Relaxed point defects in Zn2SnSiN4 (Pna21)

Each is one defect in a periodic cell, named by the atoms that it adds and removes. Nearby atoms may have rearranged, and its site needn't be the most stable one. Unless it was free, the lattice is the bulk crystal's, which may come from another functional.

Al in place of one Si atom (AlN64Si15Sn16Zn32, charge +1), loosely relaxed in r2SCAN+rVV10:
128
Lattice="0 -6.4513 -10.4813 0 6.4513 -10.4813 11.0647 -6.4513 0" pbc="T T T"
N 10.057 -4.832 -19.257
N 1.74 -0.176 -19.004
N 7.269 -3.026 -18.944
N 4.82 -1.608 -18.91
Zn 9.276 -6.449 -18.379
Zn 6.391 -4.777 -18.372
Zn 3.734 -3.222 -18.381
Si 0.962 -1.611 -18.386
N 1.031 -1.586 -16.641
N 6.51 -1.573 -16.612
N 3.769 -3.44 -16.35
N 0.586 1.585 -16.372
N 9.287 -6.278 -16.349
N 6.214 -4.812 -16.33
N 9.265 -3.357 -16.312
Zn 10.238 -7.995 -15.763
Si 10.056 -4.825 -15.753
Zn 7.344 -3.226 -15.751
Zn 1.712 0.052 -15.754
Sn 7.359 -6.42 -15.743
Si 4.572 -4.872 -15.749
Sn 1.813 -3.24 -15.747
Zn 4.875 -1.984 -15.634
N 4.547 -4.858 -14.012
N 10.06 -4.83 -14.013
N 4.623 1.624 -13.814
N 10.39 -8.023 -13.734
N 7.294 -6.603 -13.684
N 1.779 -3.074 -13.69
N 7.285 -3.033 -13.724
N 4.85 -1.631 -13.707
N 1.777 -0.175 -13.741
N 7.334 -0.15 -13.664
N 1.778 3.359 -13.7
Sn 9.279 -9.641 -13.122
Si 6.496 -8.064 -13.117
Sn 3.705 -6.483 -13.106
Zn 9.278 -6.447 -13.131
Zn 0.864 -4.901 -13.146
Zn 6.399 -4.782 -13.145
Zn 3.741 -3.239 -13.125
Sn 9.247 -3.191 -13.12
Si 0.963 -1.611 -13.141
Si 6.504 -1.592 -13.109
Sn 3.719 -0.015 -13.085
Zn 0.84 1.547 -13.137
N 6.49 -8.056 -11.38
N 0.979 -1.609 -11.405
N 6.503 -1.603 -11.374
N 0.982 4.82 -11.402
N 9.291 -9.817 -11.063
N 3.762 -6.303 -11.061
N 9.304 -6.268 -11.107
N 0.675 -4.869 -11.119
N 6.234 -4.804 -11.13
N 3.771 -3.407 -11.117
N 9.293 -3.369 -11.062
N 9.305 0.18 -11.097
N 0.684 1.581 -11.112
N 3.772 3.049 -11.059
N 3.763 0.137 -11.022
N 6.236 1.643 -11.038
Si 10.103 -11.279 -10.513
Zn 7.32 -9.658 -10.495
Zn 4.662 -8.115 -10.488
Zn 10.205 -8.005 -10.518
Zn 1.766 -6.46 -10.536
Sn 7.346 -6.418 -10.51
Si 4.598 -4.838 -10.54
Si 10.109 -4.83 -10.514
Sn 1.802 -3.257 -10.538
Zn 7.32 -3.218 -10.508
Zn 4.668 -1.678 -10.5
Zn 10.209 -1.559 -10.515
Zn 1.775 -0.007 -10.511
Sn 7.353 0.022 -10.477
Si 4.585 1.605 -10.483
Sn 1.805 3.19 -10.499
N 4.606 -4.832 -8.819
N 10.092 -4.834 -8.774
N 4.549 1.611 -8.742
N 10.375 -8.037 -8.484
N 7.312 -6.6 -8.451
N 1.75 -3.09 -8.486
N 7.302 -3.034 -8.483
N 10.381 -1.579 -8.48
N 1.75 -0.189 -8.487
N 4.828 -1.671 -8.442
N 7.286 -0.153 -8.416
N 1.767 3.372 -8.44
Zn 3.724 -3.266 -7.965
Sn 9.239 -9.64 -7.896
Si 6.478 -8.03 -7.88
Sn 3.694 -6.409 -7.945
Zn 9.289 -6.444 -7.899
Zn 0.831 -4.898 -7.912
Zn 6.42 -4.787 -7.89
Sn 9.262 -3.196 -7.893
Si 0.955 -1.637 -7.912
Si 6.481 -1.62 -7.88
Sn 3.705 -0.037 -7.911
Zn 0.862 1.553 -7.899
N 1.013 -1.639 -6.166
N 3.475 -4.043 -6.108
N 6.503 -1.632 -6.128
N 3.44 -5.62 -6.028
N 9.379 -6.279 -5.872
N 6.435 -4.799 -5.888
N 0.726 1.585 -5.863
N 9.367 -3.353 -5.833
N 3.748 0.137 -5.841
Zn 10.231 -8.018 -5.28
Si 10.151 -4.826 -5.274
Sn 1.735 -3.311 -5.27
Zn 1.774 -0.022 -5.272
Sn 7.442 -6.427 -5.241
Zn 7.421 -3.202 -5.25
Zn 4.791 -1.427 -5.191
Al 4.823 -4.796 -5.108
N 10.094 -4.833 -3.533
N 10.384 -8.043 -3.251
N 1.762 -0.195 -3.25
N 7.316 -3.036 -3.225
N 4.837 -1.659 -3.242
Si 0.956 -1.633 -2.658
Zn 9.307 -6.446 -2.636
Zn 6.46 -4.784 -2.571
Zn 3.728 -3.239 -2.602

Al in place of one Si atom (AlN64Si15Sn16Zn32, charge +3), loosely relaxed in r2SCAN+rVV10:
128
Lattice="0 -6.4513 -10.4813 0 6.4513 -10.4813 11.0647 -6.4513 0" pbc="T T T"
N 10.083 -4.829 -19.253
N 4.851 -1.694 -18.96
N 7.29 -3.033 -18.942
N 1.726 -0.154 -18.947
Zn 9.295 -6.438 -18.367
Zn 6.395 -4.769 -18.358
Si 0.956 -1.63 -18.359
Zn 3.735 -3.266 -18.337
N 1.007 -1.619 -16.622
N 6.463 -1.558 -16.621
N 9.325 -6.261 -16.343
N 6.222 -4.781 -16.323
N 3.766 -3.415 -16.319
N 9.298 -3.363 -16.311
N 0.708 1.594 -16.338
Zn 10.193 -8.011 -15.761
Sn 7.364 -6.392 -15.75
Zn 7.335 -3.2 -15.756
Si 4.583 -4.851 -15.734
Si 10.108 -4.819 -15.748
Sn 1.805 -3.271 -15.728
Zn 4.756 -1.849 -15.655
Zn 1.58 -0.042 -15.661
N 3.839 0.275 -15.748
N 4.171 0.967 -14.676
N 4.56 -4.864 -13.987
N 10.087 -4.836 -14.012
N 10.354 -8.041 -13.73
N 7.295 -6.61 -13.689
N 1.753 -3.095 -13.668
N 7.303 -3.027 -13.729
N 4.837 -1.719 -13.668
N 1.71 -0.221 -13.688
N 7.248 -0.131 -13.707
N 1.764 3.349 -13.697
Sn 9.264 -9.652 -13.124
Si 6.494 -8.066 -13.132
Sn 3.719 -6.471 -13.083
Zn 9.274 -6.443 -13.138
Zn 0.843 -4.912 -13.144
Zn 6.409 -4.777 -13.142
Zn 3.71 -3.297 -13.099
Sn 9.259 -3.201 -13.127
Si 0.906 -1.657 -13.108
Si 6.486 -1.617 -13.109
Zn 0.838 1.545 -13.12
Sn 3.623 -0.23 -12.997
N 6.522 -8.076 -11.394
N 0.964 -1.627 -11.379
N 6.518 -1.595 -11.381
N 0.991 4.812 -11.386
N 9.281 -9.827 -11.067
N 9.309 -6.266 -11.115
N 0.67 -4.866 -11.114
N 6.236 -4.796 -11.106
N 3.761 -3.4 -11.08
N 9.309 -3.37 -11.071
N 9.298 0.182 -11.11
N 0.688 1.569 -11.102
N 6.22 1.631 -11.104
N 3.76 3.006 -11.125
N 3.772 -6.304 -10.975
N 3.749 0.128 -11.015
Zn 4.722 -8.199 -10.554
Zn 1.713 -6.451 -10.556
Si 10.097 -11.282 -10.509
Zn 7.332 -9.671 -10.48
Zn 10.186 -8.008 -10.513
Sn 7.359 -6.426 -10.534
Si 4.611 -4.802 -10.516
Si 10.109 -4.832 -10.511
Sn 1.787 -3.26 -10.502
Zn 7.351 -3.204 -10.523
Zn 4.708 -1.689 -10.483
Zn 10.197 -1.562 -10.518
Zn 1.737 -0.022 -10.471
Sn 7.359 0.015 -10.464
Si 4.585 1.59 -10.505
Sn 1.79 3.171 -10.479
N 10.094 -4.83 -8.772
N 4.561 1.62 -8.774
N 4.605 -4.769 -8.742
N 10.366 -8.026 -8.496
N 7.303 -6.605 -8.473
N 1.745 -3.068 -8.451
N 7.33 -2.984 -8.51
N 4.872 -1.605 -8.489
N 10.398 -1.568 -8.486
N 1.763 -0.178 -8.471
N 7.315 -0.111 -8.416
N 1.789 3.382 -8.432
Sn 3.713 -6.51 -8.304
Zn 6.523 -4.761 -7.985
Zn 3.699 -3.136 -7.961
Sn 9.258 -9.64 -7.892
Si 6.501 -8.042 -7.889
Zn 9.29 -6.44 -7.9
Zn 0.841 -4.853 -7.891
Sn 9.276 -3.185 -7.896
Si 0.933 -1.604 -7.89
Si 6.505 -1.577 -7.882
Sn 3.722 -0.015 -7.884
Zn 0.855 1.547 -7.881
N 0.935 -1.586 -6.153
N 6.52 -1.579 -6.14
N 6.476 -4.731 -5.98
N 3.695 -3.136 -5.951
N 9.33 -6.267 -5.874
N 0.705 1.576 -5.855
N 9.363 -3.35 -5.837
N 3.75 0.187 -5.828
Al 4.768 -4.496 -5.634
Zn 10.192 -7.997 -5.275
Sn 7.385 -6.393 -5.288
Si 10.129 -4.831 -5.277
Sn 1.786 -3.201 -5.289
Zn 7.43 -3.137 -5.286
Zn 4.679 -1.538 -5.276
Zn 1.789 -0.01 -5.266
N 10.072 -4.844 -3.534
N 7.282 -3.064 -3.252
N 10.38 -8.038 -3.242
N 4.839 -1.668 -3.231
N 1.773 -0.199 -3.224
Zn 9.294 -6.454 -2.649
Zn 3.623 -3.043 -2.568
Si 0.946 -1.627 -2.643
Zn 6.673 -4.807 -2.543

Al in place of one Si atom (AlN64Si15Sn16Zn32, charge +2, atomic moments summing to 0.8 μB), loosely relaxed in r2SCAN+rVV10:
128
Lattice="0 -6.4513 -10.4813 0 6.4513 -10.4813 11.0647 -6.4513 0" pbc="T T T"
N 10.06 -4.833 -19.255
N 1.741 -0.175 -19
N 7.273 -3.026 -18.944
N 4.826 -1.614 -18.913
Zn 9.278 -6.448 -18.378
Zn 6.393 -4.777 -18.369
Zn 3.737 -3.227 -18.378
Si 0.963 -1.612 -18.383
N 1.034 -1.586 -16.637
N 6.512 -1.573 -16.611
N 9.293 -6.279 -16.35
N 3.773 -3.439 -16.351
N 0.594 1.587 -16.37
N 6.22 -4.812 -16.33
N 9.274 -3.357 -16.311
Zn 10.238 -7.998 -15.76
Si 10.057 -4.828 -15.75
Sn 7.363 -6.421 -15.742
Si 4.577 -4.868 -15.746
Sn 1.819 -3.242 -15.743
Zn 7.349 -3.228 -15.749
Zn 1.702 0.046 -15.744
Zn 4.88 -1.99 -15.631
N 4.552 -4.855 -14.01
N 10.064 -4.831 -14.012
N 4.613 1.625 -13.819
N 10.391 -8.024 -13.735
N 7.297 -6.604 -13.684
N 1.781 -3.074 -13.687
N 7.289 -3.029 -13.724
N 4.851 -1.629 -13.707
N 1.776 -0.176 -13.741
N 7.33 -0.146 -13.664
N 1.778 3.359 -13.692
Sn 9.278 -9.642 -13.12
Si 6.497 -8.064 -13.116
Sn 3.708 -6.477 -13.103
Zn 9.281 -6.447 -13.129
Zn 0.865 -4.9 -13.142
Zn 6.402 -4.781 -13.143
Zn 3.745 -3.239 -13.122
Sn 9.249 -3.192 -13.116
Si 0.963 -1.613 -13.138
Si 6.504 -1.593 -13.105
Sn 3.716 -0.021 -13.075
Zn 0.839 1.544 -13.129
N 6.494 -8.059 -11.379
N 0.984 -1.608 -11.401
N 6.507 -1.602 -11.371
N 0.984 4.822 -11.398
N 9.296 -9.817 -11.062
N 3.766 -6.3 -11.055
N 9.309 -6.269 -11.107
N 0.679 -4.868 -11.114
N 6.24 -4.803 -11.129
N 3.777 -3.405 -11.113
N 9.298 -3.369 -11.06
N 9.308 0.18 -11.096
N 0.688 1.582 -11.109
N 3.774 3.049 -11.059
N 3.766 0.139 -11.017
N 6.238 1.644 -11.041
Si 10.105 -11.279 -10.511
Zn 7.323 -9.659 -10.493
Zn 4.668 -8.118 -10.492
Zn 10.209 -8.005 -10.518
Zn 1.768 -6.46 -10.535
Sn 7.351 -6.42 -10.515
Si 4.605 -4.836 -10.54
Si 10.113 -4.831 -10.512
Sn 1.809 -3.255 -10.538
Zn 7.325 -3.216 -10.508
Zn 4.673 -1.674 -10.499
Zn 10.212 -1.558 -10.512
Zn 1.776 -0.006 -10.506
Sn 7.357 0.023 -10.476
Si 4.587 1.607 -10.481
Sn 1.807 3.191 -10.496
N 4.614 -4.829 -8.816
N 10.096 -4.837 -8.772
N 4.555 1.612 -8.741
N 10.382 -8.04 -8.484
N 7.316 -6.602 -8.452
N 1.751 -3.093 -8.476
N 7.304 -3.035 -8.482
N 10.384 -1.579 -8.478
N 1.756 -0.189 -8.484
N 4.827 -1.67 -8.441
N 7.285 -0.154 -8.415
N 1.769 3.374 -8.438
Sn 3.701 -6.419 -7.972
Zn 3.735 -3.262 -7.97
Sn 9.24 -9.642 -7.895
Si 6.483 -8.033 -7.878
Zn 9.294 -6.443 -7.899
Zn 0.829 -4.901 -7.91
Zn 6.431 -4.789 -7.896
Sn 9.265 -3.198 -7.896
Si 0.96 -1.629 -7.904
Si 6.483 -1.622 -7.879
Sn 3.71 -0.031 -7.907
Zn 0.865 1.554 -7.897
N 1.019 -1.634 -6.159
N 3.418 -5.593 -6.052
N 3.457 -4.069 -6.131
N 6.501 -1.635 -6.126
N 9.382 -6.279 -5.875
N 6.429 -4.802 -5.896
N 0.727 1.588 -5.864
N 9.363 -3.358 -5.833
N 3.749 0.144 -5.839
Zn 10.234 -8.016 -5.276
Si 10.156 -4.828 -5.272
Sn 1.727 -3.3 -5.253
Zn 1.778 -0.015 -5.265
Sn 7.449 -6.432 -5.239
Zn 7.421 -3.199 -5.247
Zn 4.797 -1.406 -5.182
Al 4.827 -4.79 -5.103
N 10.096 -4.834 -3.533
N 10.385 -8.042 -3.251
N 7.315 -3.037 -3.229
N 4.837 -1.656 -3.239
N 1.764 -0.193 -3.246
Si 0.956 -1.627 -2.651
Zn 9.309 -6.444 -2.632
Zn 6.455 -4.781 -2.568
Zn 3.731 -3.231 -2.593

Al in place of one Si atom (AlN160Si39Sn40Zn80, charge -1), relaxed in r2SCAN+rVV10:
320
Lattice="-11.0647 -6.4513 10.4813 11.0647 -6.4513 10.4813 0 6.4513 15.7219" pbc="T T T"
N 0.955 -1.628 4.325
N -1.758 0.188 4.617
Zn -0.863 -1.556 5.203
Zn 1.796 -0.011 5.201
N -0.989 1.619 6.952
N -3.776 -3.039 7.236
N -0.692 -1.584 7.238
N 1.752 -0.188 7.244
N 1.766 -3.081 7.274
Zn -4.674 -4.783 7.822
Zn 6.39 -4.781 7.823
Sn -1.814 -3.197 7.833
Zn 3.745 -3.229 7.825
Si -4.579 -1.602 7.829
Si 0.952 -1.621 7.831
Zn -1.786 0.005 7.83
Zn 0.86 1.555 7.817
N -4.547 -1.606 9.567
N 0.978 -1.622 9.573
N 0.691 -4.869 9.858
N -4.844 -4.81 9.853
N 6.221 -4.809 9.86
N -7.289 -3.412 9.855
N -1.767 -3.371 9.893
N 3.776 -3.412 9.86
N 3.763 0.137 9.92
N -1.756 0.186 9.859
N 0.688 1.582 9.859
Sn -3.714 -6.422 10.45
Zn -3.744 -3.223 10.447
Zn 4.68 -1.667 10.444
Zn -0.858 -1.558 10.445
Zn 1.791 -0.008 10.447
Sn 7.35 -6.419 10.456
Si -6.485 -4.852 10.453
Si -0.95 -4.827 10.451
Si 4.581 -4.847 10.452
Sn 1.816 -3.255 10.455
Zn 7.322 -3.219 10.451
Sn -3.716 0.03 10.456
Si -0.95 1.624 10.451
N -6.515 -4.85 12.188
N -0.979 -4.831 12.191
N 4.553 -4.844 12.193
N 10.082 -4.832 12.19
N -0.982 1.619 12.193
N -9.314 -6.64 12.466
N -3.75 -6.612 12.501
N 1.759 -6.636 12.478
N 7.303 -6.595 12.517
N 1.771 -3.08 12.517
N -3.768 -3.027 12.464
N 7.29 -3.04 12.481
N -6.213 -1.635 12.464
N -0.686 -1.584 12.479
N 4.846 -1.645 12.483
N 1.755 -0.184 12.481
N -3.76 -0.136 12.517
N 1.765 3.371 12.517
Sn -7.349 -6.493 13.089
Sn 3.719 -6.479 13.076
Zn -1.786 -6.445 13.075
Zn 9.281 -6.445 13.071
Zn -10.203 -4.899 13.071
Zn 0.856 -4.895 13.067
Zn -4.667 -4.785 13.064
Zn 6.392 -4.78 13.063
Zn -7.325 -3.231 13.072
Sn -1.816 -3.197 13.08
Zn 3.745 -3.231 13.069
Si -4.577 -1.598 13.069
Si 0.953 -1.622 13.072
Si 6.486 -1.601 13.073
Zn -1.785 0.003 13.071
Sn 3.719 -0.031 13.07
Zn 0.857 1.556 13.066
Sn -1.814 3.256 13.075
N -4.535 -8.067 14.807
N 0.992 -8.073 14.81
N 6.517 -8.056 14.813
N -4.542 -1.599 14.809
N 0.992 -1.615 14.813
N 6.517 -1.605 14.815
N 0.979 4.833 14.809
N -7.339 -6.401 15.122
N -1.724 -6.276 15.1
N 3.77 -6.306 15.137
N -10.38 -4.862 15.102
N 0.708 -4.87 15.101
N -4.731 -4.801 15.054
N 6.222 -4.807 15.098
N -1.733 -3.363 15.139
N 3.78 -3.409 15.101
N 9.29 -3.37 15.137
N -7.328 -3.307 15.062
N 3.767 0.145 15.135
N -1.752 0.188 15.1
N 0.692 1.585 15.101
N -1.767 3.082 15.136
Zn -6.391 -8.115 15.681
Zn 4.68 -8.121 15.686
Zn -0.849 -8.009 15.685
Zn 1.795 -6.462 15.69
Sn -3.701 -6.416 15.685
Sn 7.349 -6.417 15.695
Al -6.471 -4.834 15.687
Si -0.936 -4.832 15.689
Si 4.583 -4.847 15.691
Si 10.115 -4.825 15.691
Sn 1.82 -3.253 15.696
Sn -9.246 -3.238 15.687
Zn -3.729 -3.224 15.687
Zn 7.32 -3.219 15.692
Zn -6.394 -1.664 15.687
Zn 4.679 -1.667 15.686
Zn -0.849 -1.554 15.684
Sn -3.715 0.034 15.695
Zn 1.793 -0.004 15.69
Si -0.949 1.625 15.693
Si 4.58 1.604 15.689
Sn 1.817 3.2 15.695
Zn -0.857 4.896 15.682
N -0.973 -4.833 17.433
N 4.554 -4.844 17.432
N -0.979 1.621 17.433
N 4.552 1.607 17.431
N -6.506 -4.832 17.533
N -3.773 -9.499 17.721
N -6.219 -8.101 17.727
N 4.845 -8.094 17.718
N -0.682 -8.037 17.719
N 1.76 -6.638 17.719
N -3.767 -3.031 17.724
N 7.289 -3.04 17.721
N -6.217 -1.632 17.727
N -0.683 -1.581 17.72
N 4.845 -1.643 17.721
N 1.759 -0.184 17.721
N -3.774 3.414 17.72
N -0.694 4.868 17.713
N 1.772 -9.534 17.754
N -3.751 -6.608 17.756
N 7.301 -6.596 17.755
N -9.312 -3.077 17.759
N 1.772 -3.08 17.759
N -3.76 -0.139 17.758
N 7.3 -0.145 17.758
N 1.769 3.372 17.756
Zn 3.746 -9.686 18.309
Sn -1.813 -9.646 18.314
Si -4.579 -8.055 18.31
Si 0.956 -8.077 18.311
Sn -7.343 -6.474 18.321
Sn 3.72 -6.481 18.315
Zn -1.788 -6.448 18.306
Zn 0.857 -4.898 18.308
Zn -4.681 -4.785 18.31
Zn 6.393 -4.782 18.305
Zn -7.326 -3.234 18.318
Sn -1.81 -3.197 18.312
Zn 3.746 -3.233 18.31
Sn 9.251 -3.194 18.316
Si -4.577 -1.599 18.314
Si 0.955 -1.623 18.313
Si 6.485 -1.602 18.313
Sn -7.347 -0.026 18.31
Zn -1.785 0.004 18.308
Sn 3.72 -0.029 18.317
Zn 0.858 1.559 18.309
Zn -4.674 1.67 18.301
Zn 3.751 3.227 18.31
Sn -1.813 3.256 18.317
Si 0.948 4.831 18.308
N 0.983 -8.07 20.05
N -4.545 -8.061 20.055
N -10.087 -1.616 20.054
N -4.547 -1.605 20.057
N 0.986 -1.618 20.055
N 6.517 -1.609 20.054
N 0.689 -11.32 20.335
N -1.753 -6.264 20.339
N 0.693 -4.87 20.342
N 6.221 -4.81 20.339
N 3.778 -3.413 20.34
N -1.752 0.186 20.338
N -4.841 1.644 20.336
N 0.692 1.585 20.342
N 6.222 1.637 20.341
N 3.777 3.024 20.336
N -1.767 -9.822 20.376
N 3.766 -6.307 20.374
N -4.836 -4.808 20.361
N -7.291 -3.405 20.363
N -1.763 -3.37 20.377
N 9.295 -3.371 20.378
N -7.299 0.148 20.375
N 3.768 0.135 20.379
N -1.773 3.076 20.378
Si -0.949 -11.278 20.931
Sn 1.814 -9.707 20.934
Zn 4.68 -8.125 20.923
Zn -0.857 -8.007 20.92
Zn 1.792 -6.462 20.931
Sn -3.714 -6.423 20.937
Si -6.484 -4.851 20.939
Si 4.581 -4.852 20.934
Si -0.949 -4.828 20.932
Sn -9.252 -3.255 20.935
Sn 1.817 -3.257 20.937
Zn -3.741 -3.221 20.931
Zn 7.32 -3.223 20.932
Zn -6.386 -1.669 20.927
Zn 4.679 -1.673 20.927
Zn -0.856 -1.558 20.922
Zn 10.208 -1.557 20.924
Sn -3.713 0.033 20.934
Zn 1.791 -0.004 20.93
Sn 7.35 0.028 20.937
Si -6.482 1.602 20.928
Si -0.948 1.624 20.932
Si 4.58 1.596 20.933
Zn -3.745 3.23 20.931
Sn 1.82 3.205 20.931
N -6.511 -4.842 22.683
N -0.979 -4.831 22.674
N 4.549 -4.846 22.673
N -6.511 1.608 22.669
N -0.982 1.618 22.672
N 4.552 1.602 22.674
N 1.753 -9.527 22.987
N -0.697 -8.029 22.952
N -3.762 -6.597 23.001
N 1.758 -6.636 22.959
N 1.768 -3.08 22.998
N -3.772 -3.037 22.96
N 7.289 -3.039 22.961
N -6.219 -1.64 22.96
N -0.687 -1.581 22.957
N 4.844 -1.644 22.962
N 10.375 -1.581 22.959
N -9.308 -0.185 22.957
N 1.758 -0.184 22.961
N -3.762 -0.143 22.994
N 7.302 -0.146 22.999
Zn 0.858 -4.899 23.548
Zn -4.672 -4.781 23.543
Zn 6.388 -4.783 23.545
Zn -7.322 -3.231 23.547
Zn 0.856 1.559 23.545
Sn -1.813 -9.645 23.556
Si 0.942 -8.071 23.551
Sn 3.72 -6.488 23.561
Zn -1.788 -6.445 23.552
Sn -1.813 -3.194 23.555
Zn 3.744 -3.235 23.551
Si -10.113 -1.623 23.551
Si -4.578 -1.6 23.551
Si 0.953 -1.622 23.552
Si 6.485 -1.602 23.555
Sn -7.346 -0.028 23.553
Zn -1.787 0.005 23.55
Sn 3.717 -0.032 23.558
Zn 9.278 0.007 23.552
N 0.947 -8.056 25.288
N -4.546 -1.608 25.289
N 0.982 -1.617 25.293
N 6.517 -1.605 25.295
N -1.762 -6.257 25.582
N 3.762 -6.285 25.617
N 0.689 -4.865 25.581
N -4.844 -4.805 25.579
N 6.224 -4.801 25.58
N -7.289 -3.41 25.578
N -1.766 -3.366 25.617
N 3.778 -3.396 25.582
N -7.301 0.144 25.611
N 3.766 0.146 25.619
N -1.753 0.188 25.577
N 9.309 0.187 25.58
Zn -0.868 -8.004 26.165
Zn 1.787 -6.465 26.165
Sn -3.72 -6.416 26.177
Si -0.951 -4.823 26.174
Si 4.582 -4.837 26.171
Sn 1.817 -3.254 26.175
Zn -3.743 -3.218 26.172
Zn 7.323 -3.218 26.174
Zn -6.384 -1.668 26.166
Zn 4.68 -1.663 26.17
Zn -0.858 -1.553 26.165
Zn -9.274 -0.007 26.171
Zn 1.789 -0.006 26.17
N -0.98 -4.829 27.915
N 4.553 -4.837 27.912
N -0.696 -8.027 28.202
N 1.755 -6.634 28.199
N 1.772 -3.081 28.237
N -3.77 -3.049 28.197
N -6.212 -1.647 28.185
N -0.683 -1.583 28.199
N 4.846 -1.639 28.203
Si 0.948 -8.073 28.792
Zn -1.789 -6.441 28.793
Zn 0.857 -4.896 28.786
Zn -4.674 -4.78 28.787
Sn -1.813 -3.192 28.799
Zn 3.746 -3.231 28.79
Si -4.577 -1.607 28.79
Si 0.956 -1.625 28.792
Si 6.487 -1.6 28.795
N -1.755 -6.265 30.823
N 0.692 -4.87 30.821
N 3.781 -3.409 30.82
N -1.763 -3.371 30.86
Zn 1.792 -6.461 31.409
Si -0.949 -4.827 31.413
Sn 1.82 -3.259 31.415
Zn -3.746 -3.218 31.413
N -0.98 -4.833 33.154
Zn 0.855 -4.897 34.027
